Crystal record: Zr3Ti3Al2Si (P-62m)

This crystal was derived from Zr3Ti3Sn2Si (P-62m; itself a constructed crystal) by replacing Sn by Al.

How was it computed?
r2SCAN: meta-GGA DFT, gave the structure
HSE06: hybrid DFT, relaxed for itself
PBEsol: plane-wave DFT, relaxed for itself
PET-OMAD-S: machine-learned potential, relaxed for itself

Computing times, on virtual CPUs of a shared AMD EPYC server
Method | k-points | One run
r2SCAN | 5×5×8 | 54 s on 1 CPU
PBEsol | 5×5×8 | 29 s on 1 CPU
r2SCAN+SOC | 5×5×8 | 1.6 min on 1 CPU
HSE06 | 5×5×8 | 76 s on 4 CPUs
HISS | 5×5×8 | 94 s on 4 CPUs
PET-OMAD-S | n/a | under 1 s on 1 CPU
PBEsol+DMFT (w2dynamics) | 12×6×6 | not given
One run is the wall time to compute the 9-atom cell from scratch, at fixed geometry with those k-points, plus any analysis of its bands, orbitals and charges, which differs between methods. DMFT's k-points and times are for primitive cells, which can have fewer atoms, and one run covers its bands and all the iterations of its loop.

HSE06 tends to make a metal's bands too wide and its moments too large, so a GGA is often nearer to measurement. The density of states is a broadened average over interpolated bands, and can be 20% or more from the value at the Fermi level itself.

Where are the atoms?
The crystal is hexagonal (P-62m). Its primitive cell in fractional coordinates:
a, b, c = 7.341, 7.341, 3.6 Å; α, β, γ = 90°, 90°, 120°
Si 0 0 0
Ti 0.7481 0 0.5
Ti 0.2519 0.2519 0.5
Ti 0 0.7481 0.5
Zr 0.3942 0 0
Zr 0.6058 0.6058 0
Zr 0 0.3942 0
Al 0.3333 0.6667 0.5
Al 0.6667 0.3333 0.5

What is known of its stability?
At 0 K, PBEsol finds an imaginary vibration in a supercell of 144 atoms, which may only come from too few k-points.

What does the calculation predict?
Property | Method and value
Formation energy (eV/atom) | r2SCAN gives −0.519, HSE06 gives −0.530, PBEsol gives −0.485, PET-OMAD-S gives −0.478
Volume per atom (Å³) | r2SCAN gives 18.67, HSE06 gives 18.48, PBEsol gives 18.22, PET-OMAD-S gives 18.24
Bulk modulus (GPa) | PBEsol gives 122, PET-OMAD-S gives 103
Density of states at E_F (states/eV per atom) | r2SCAN gives 1.02, HSE06 gives 0.70, PBEsol gives 1.23
Shear modulus (GPa) | PBEsol gives 53, PET-OMAD-S gives 44
Debye temperature from elasticity (K) | PBEsol gives 411, PET-OMAD-S gives 372

It has no band gap in r2SCAN, and the states at the Fermi level are mainly Ti d and Zr d. It has none in HSE06 or HISS either. Dynamical mean-field theory (PBEsol+DMFT in w2dynamics; U = 3.7 eV and J = 0.57 eV on Ti d) describes the paramagnet at 600 K. Such results depend on U and J. The paramagnet is a Fermi liquid. It has a mass enhancement of 1.1 and no large unscreened d moment.